Relaxed surfaces of TaNb2O6 (P42/mnm)

Miller indices refer to the conventional cell with roughly a = 4.9 Å, c = 8.8 Å. A slab's termination, or an adsorbate's site, needn't be the most stable one. Unless it was free, the lattice is the bulk crystal's, which may come from another functional.

A (110) slab (24 Nb, 72 O and 12 Ta atoms), relaxed in RPBE:
108
Lattice="7.0567 0 0 0 17.8066 0 0 0 25.0493" pbc="T T F"
O 0.003 17.805 7.379
O 0.003 2.896 7.482
O 0.003 14.907 7.482
O 0.003 5.916 7.674
O 0.003 11.887 7.674
O 0.003 8.901 7.751
O 2.193 1.444 8.737
O 4.87 1.444 8.737
Ta 0.003 4.221 8.739
Ta 0.003 13.581 8.739
O 2.193 16.359 8.737
O 4.87 16.359 8.737
O 2.02 4.484 8.778
O 5.042 4.484 8.778
O 2.174 7.436 8.757
O 4.888 7.436 8.757
O 2.174 10.367 8.757
O 4.888 10.367 8.757
O 2.02 13.318 8.778
O 5.042 13.318 8.778
Nb 0.003 1.259 8.874
Nb 0.003 7.339 8.876
Nb 0.003 10.464 8.876
Nb 0.003 16.543 8.874
Nb 3.531 3.095 9.006
Ta 3.531 8.901 9.02
Nb 3.531 14.707 9.006
Nb 3.531 5.797 9.182
Nb 3.531 12.005 9.182
Ta 3.531 17.805 9.15
O 0.003 3.043 10.337
O 0.003 14.759 10.337
O 0.003 5.995 10.392
O 0.003 8.901 10.393
O 0.003 11.807 10.392
O 0.003 17.805 10.548
O 3.531 2.961 10.912
O 3.531 8.901 10.874
O 3.531 14.842 10.912
O 3.531 17.805 11.012
O 3.531 5.92 11.058
O 3.531 11.883 11.058
Ta 0.003 8.901 12.443
O 1.438 1.451 12.507
O 5.625 1.451 12.507
Nb 3.531 1.608 12.496
Nb 0.003 3.108 12.543
Ta 3.531 4.267 12.494
O 1.564 4.499 12.478
O 5.499 4.499 12.478
Nb 0.003 5.801 12.468
O 1.416 7.454 12.492
O 5.646 7.454 12.492
Nb 3.531 7.594 12.489
Nb 3.531 10.209 12.489
O 1.416 10.349 12.492
O 5.646 10.349 12.492
Nb 0.003 12.001 12.468
O 1.564 13.303 12.478
O 5.499 13.303 12.478
Ta 3.531 13.535 12.494
Nb 0.003 14.695 12.543
Nb 3.531 16.194 12.496
O 1.438 16.352 12.507
O 5.625 16.352 12.507
Ta 0.003 17.805 12.527
O 3.531 5.925 13.924
O 3.531 11.878 13.924
O 3.531 17.805 13.972
O 3.531 2.97 14.076
O 3.531 8.901 14.109
O 3.531 14.832 14.076
O 0.003 8.901 14.461
O 0.003 2.932 14.572
O 0.003 14.871 14.572
O 0.003 17.805 14.593
O 0.003 5.864 14.658
O 0.003 11.938 14.658
Nb 3.531 5.84 15.805
Nb 3.531 11.962 15.805
Ta 3.531 17.805 15.83
Nb 3.531 3.135 15.983
Ta 3.531 8.901 15.963
Nb 3.531 14.668 15.983
Nb 0.003 1.546 16.094
Nb 0.003 7.639 16.128
Nb 0.003 10.164 16.128
Nb 0.003 16.257 16.094
O 2.181 1.443 16.192
O 4.882 1.443 16.192
O 2.03 4.474 16.238
O 5.033 4.474 16.238
O 2.03 13.328 16.238
O 5.033 13.328 16.238
O 2.181 16.36 16.192
O 4.882 16.36 16.192
Ta 0.003 4.696 16.266
O 2.186 7.429 16.271
O 4.877 7.429 16.271
O 2.186 10.374 16.271
O 4.877 10.374 16.271
Ta 0.003 13.106 16.266
O 0.003 17.805 17.229
O 0.003 2.987 17.289
O 0.003 14.815 17.289
O 0.003 6.012 17.527
O 0.003 11.79 17.527
O 0.003 8.901 17.626

A (110) slab with H added as an adsorbate (1 H, 24 Nb, 72 O and 12 Ta atoms), relaxed in RPBE with the first 66 atoms held:
109
Lattice="7.0567 0 0 0 17.8066 0 0 0 25.0493" pbc="T T F"
O 0.003 17.805 6.129
O 0.003 2.896 6.232
O 0.003 14.907 6.232
O 0.003 5.916 6.424
O 0.003 11.887 6.424
O 0.003 8.901 6.501
O 2.193 1.444 7.487
O 4.87 1.444 7.487
Ta 0.003 4.221 7.489
O 2.02 4.484 7.528
O 5.042 4.484 7.528
O 2.174 7.436 7.507
O 4.888 7.436 7.507
O 2.174 10.367 7.507
O 4.888 10.367 7.507
O 2.02 13.318 7.528
O 5.042 13.318 7.528
Ta 0.003 13.581 7.489
O 2.193 16.359 7.487
O 4.87 16.359 7.487
Nb 0.003 1.259 7.624
Nb 0.003 7.339 7.626
Nb 0.003 10.464 7.626
Nb 0.003 16.543 7.624
Nb 3.531 3.095 7.756
Ta 3.531 8.901 7.77
Nb 3.531 14.707 7.756
Nb 3.531 5.797 7.932
Nb 3.531 12.005 7.932
Ta 3.531 17.805 7.9
O 0.003 3.043 9.087
O 0.003 5.995 9.142
O 0.003 8.901 9.143
O 0.003 11.807 9.142
O 0.003 14.759 9.087
O 0.003 17.805 9.298
O 3.531 8.901 9.624
O 3.531 2.961 9.662
O 3.531 14.842 9.662
O 3.531 5.92 9.808
O 3.531 11.883 9.808
O 3.531 17.805 9.762
Nb 3.531 1.608 11.246
Ta 3.531 4.267 11.244
O 1.564 4.499 11.228
O 5.499 4.499 11.228
Nb 0.003 5.801 11.218
O 1.416 7.454 11.242
O 5.646 7.454 11.242
Nb 3.531 7.594 11.239
Ta 0.003 8.901 11.193
Nb 3.531 10.209 11.239
O 1.416 10.349 11.242
O 5.646 10.349 11.242
Nb 0.003 12.001 11.218
O 1.564 13.303 11.228
O 5.499 13.303 11.228
Ta 3.531 13.535 11.244
Nb 3.531 16.194 11.246
O 1.438 1.451 11.257
O 5.625 1.451 11.257
Nb 0.003 3.108 11.293
Nb 0.003 14.695 11.293
O 1.438 16.352 11.257
O 5.625 16.352 11.257
Ta 0.003 17.805 11.277
O 3.519 5.889 12.651
O 3.519 11.913 12.651
O 3.524 17.805 12.727
O 3.52 2.961 12.815
O 3.524 8.901 12.83
O 3.52 14.842 12.815
O 0.034 8.901 13.253
O 7.054 2.955 13.357
O 7.027 5.882 13.385
O 7.027 11.92 13.385
O 7.054 14.848 13.357
O 7.053 17.805 13.356
Nb 3.52 5.775 14.521
Nb 3.52 12.027 14.521
Ta 3.516 17.805 14.585
Nb 3.519 3.1 14.73
Nb 3.519 14.703 14.73
Nb 6.799 7.576 14.801
Nb 6.799 10.226 14.801
Nb 7.042 1.532 14.862
O 5.039 4.431 14.915
O 2.137 7.349 14.855
O 4.818 7.415 14.878
Ta 3.25 8.901 14.907
O 4.818 10.387 14.878
O 2.137 10.453 14.855
O 5.039 13.371 14.915
Nb 7.042 16.271 14.862
O 2.153 1.428 14.965
O 4.886 1.43 14.962
O 2.003 4.453 14.962
Ta -0.001 4.635 14.97
Ta -0.001 13.167 14.97
O 2.003 13.349 14.962
O 2.153 16.375 14.965
O 4.886 16.372 14.962
O 7.045 17.805 16.01
O 7.047 2.985 16.055
O 0.336 8.901 16.089
O 7.047 14.817 16.055
O 6.931 6.033 16.171
O 6.931 11.769 16.171
H 3.609 8.901 16.676

A (110) slab with H added as an adsorbate (1 H, 24 Nb, 72 O and 12 Ta atoms), relaxed in RPBE with the first 66 atoms held:
109
Lattice="7.0567 0 0 0 17.8066 0 0 0 25.0493" pbc="T T F"
O 0.003 17.805 6.129
O 0.003 2.896 6.232
O 0.003 14.907 6.232
O 0.003 5.916 6.424
O 0.003 11.887 6.424
O 0.003 8.901 6.501
O 2.193 1.444 7.487
O 4.87 1.444 7.487
Ta 0.003 4.221 7.489
O 2.02 4.484 7.528
O 5.042 4.484 7.528
O 2.174 7.436 7.507
O 4.888 7.436 7.507
O 2.174 10.367 7.507
O 4.888 10.367 7.507
O 2.02 13.318 7.528
O 5.042 13.318 7.528
Ta 0.003 13.581 7.489
O 2.193 16.359 7.487
O 4.87 16.359 7.487
Nb 0.003 1.259 7.624
Nb 0.003 7.339 7.626
Nb 0.003 10.464 7.626
Nb 0.003 16.543 7.624
Nb 3.531 3.095 7.756
Ta 3.531 8.901 7.77
Nb 3.531 14.707 7.756
Nb 3.531 5.797 7.932
Nb 3.531 12.005 7.932
Ta 3.531 17.805 7.9
O 0.003 3.043 9.087
O 0.003 5.995 9.142
O 0.003 8.901 9.143
O 0.003 11.807 9.142
O 0.003 14.759 9.087
O 0.003 17.805 9.298
O 3.531 8.901 9.624
O 3.531 2.961 9.662
O 3.531 14.842 9.662
O 3.531 5.92 9.808
O 3.531 11.883 9.808
O 3.531 17.805 9.762
Nb 3.531 1.608 11.246
Ta 3.531 4.267 11.244
O 1.564 4.499 11.228
O 5.499 4.499 11.228
Nb 0.003 5.801 11.218
O 1.416 7.454 11.242
O 5.646 7.454 11.242
Nb 3.531 7.594 11.239
Ta 0.003 8.901 11.193
Nb 3.531 10.209 11.239
O 1.416 10.349 11.242
O 5.646 10.349 11.242
Nb 0.003 12.001 11.218
O 1.564 13.303 11.228
O 5.499 13.303 11.228
Ta 3.531 13.535 11.244
Nb 3.531 16.194 11.246
O 1.438 1.451 11.257
O 5.625 1.451 11.257
Nb 0.003 3.108 11.293
Nb 0.003 14.695 11.293
O 1.438 16.352 11.257
O 5.625 16.352 11.257
Ta 0.003 17.805 11.277
O 3.531 5.949 12.67
O 3.531 11.88 12.676
O 3.531 17.786 12.691
O 3.531 2.901 12.806
O 3.531 14.835 12.829
O 3.531 8.908 12.86
O 0.003 8.92 13.208
O 0.003 2.951 13.297
O 0.003 14.872 13.322
O 0.003 17.795 13.327
O 0.003 5.886 13.396
O 0.003 11.959 13.413
Nb 3.531 5.914 14.542
Nb 3.531 11.975 14.55
Ta 3.531 0.057 14.552
Ta 3.531 8.936 14.716
Nb 3.531 14.705 14.732
O 2.146 1.43 14.801
O 4.916 1.43 14.801
Nb 0.003 1.567 14.815
Nb 3.531 3.222 14.836
Nb 0.003 16.276 14.835
Nb 0.003 7.674 14.883
Nb 0.003 10.19 14.877
O 2.191 16.369 14.929
O 4.872 16.369 14.929
O 2.032 4.527 14.967
O 5.03 4.527 14.967
Ta 0.003 4.732 15.004
O 2.184 7.467 15.037
O 4.878 7.467 15.037
O 2.183 10.406 15.026
O 4.88 10.406 15.026
Ta 0.003 13.131 15.021
O 2.043 13.348 15.009
O 5.02 13.348 15.009
O 0.003 0.023 15.956
O 0.003 3.007 15.995
O 0.003 14.838 16.035
O 0.003 6.033 16.272
O 0.003 11.817 16.281
O 0.003 8.929 16.379
H 3.531 2.78 16.594

A (110) slab (24 Nb, 72 O and 12 Ta atoms), relaxed in RPBE with the first 66 atoms held:
108
Lattice="7.0567 0 0 0 17.8066 0 0 0 25.0493" pbc="T T F"
O 0.003 17.805 6.129
O 0.003 2.896 6.232
O 0.003 14.907 6.232
O 0.003 5.916 6.424
O 0.003 11.887 6.424
O 0.003 8.901 6.501
O 2.193 1.444 7.487
O 4.87 1.444 7.487
Ta 0.003 4.221 7.489
O 2.02 4.484 7.528
O 5.042 4.484 7.528
O 2.174 7.436 7.507
O 4.888 7.436 7.507
O 2.174 10.367 7.507
O 4.888 10.367 7.507
O 2.02 13.318 7.528
O 5.042 13.318 7.528
Ta 0.003 13.581 7.489
O 2.193 16.359 7.487
O 4.87 16.359 7.487
Nb 0.003 1.259 7.624
Nb 0.003 7.339 7.626
Nb 0.003 10.464 7.626
Nb 0.003 16.543 7.624
Nb 3.531 3.095 7.756
Ta 3.531 8.901 7.77
Nb 3.531 14.707 7.756
Nb 3.531 5.797 7.932
Nb 3.531 12.005 7.932
Ta 3.531 17.805 7.9
O 0.003 3.043 9.087
O 0.003 5.995 9.142
O 0.003 8.901 9.143
O 0.003 11.807 9.142
O 0.003 14.759 9.087
O 0.003 17.805 9.298
O 3.531 8.901 9.624
O 3.531 2.961 9.662
O 3.531 14.842 9.662
O 3.531 5.92 9.808
O 3.531 11.883 9.808
O 3.531 17.805 9.762
Nb 3.531 1.608 11.246
Ta 3.531 4.267 11.244
O 1.564 4.499 11.228
O 5.499 4.499 11.228
Nb 0.003 5.801 11.218
O 1.416 7.454 11.242
O 5.646 7.454 11.242
Nb 3.531 7.594 11.239
Ta 0.003 8.901 11.193
Nb 3.531 10.209 11.239
O 1.416 10.349 11.242
O 5.646 10.349 11.242
Nb 0.003 12.001 11.218
O 1.564 13.303 11.228
O 5.499 13.303 11.228
Ta 3.531 13.535 11.244
Nb 3.531 16.194 11.246
O 1.438 1.451 11.257
O 5.625 1.451 11.257
Nb 0.003 3.108 11.293
Nb 0.003 14.695 11.293
O 1.438 16.352 11.257
O 5.625 16.352 11.257
Ta 0.003 17.805 11.277
O 3.534 5.911 12.669
O 3.534 11.892 12.669
O 3.525 17.805 12.724
O 3.521 2.972 12.815
O 3.521 14.831 12.815
O 3.513 8.901 12.859
O 0.026 8.901 13.281
O 7.056 2.958 13.355
O 7.033 5.908 13.408
O 7.033 11.895 13.408
O 7.056 14.844 13.355
O 7.056 17.805 13.356
Nb 3.528 5.795 14.557
Nb 3.528 12.007 14.557
Ta 3.52 17.805 14.582
Nb 3.522 3.129 14.734
Ta 3.382 8.901 14.709
Nb 3.522 14.673 14.734
O 4.882 1.435 14.949
Nb 7.045 1.533 14.857
O 5.05 4.434 14.914
O 1.997 4.469 14.943
O 2.164 7.394 14.945
Nb 6.885 7.584 14.864
Nb 6.885 10.218 14.864
O 2.164 10.408 14.945
O 1.997 13.334 14.943
O 5.05 13.368 14.914
Nb 7.045 16.269 14.857
O 4.882 16.367 14.949
O 2.166 1.433 14.954
Ta 0.001 4.638 14.973
O 4.833 7.459 15.043
O 4.833 10.344 15.043
Ta 0.001 13.164 14.973
O 2.166 16.369 14.954
O 7.047 17.805 16.005
O 7.055 2.983 16.056
O 7.055 14.819 16.056
O 6.943 6.02 16.204
O 0.375 8.901 16.186
O 6.943 11.783 16.204
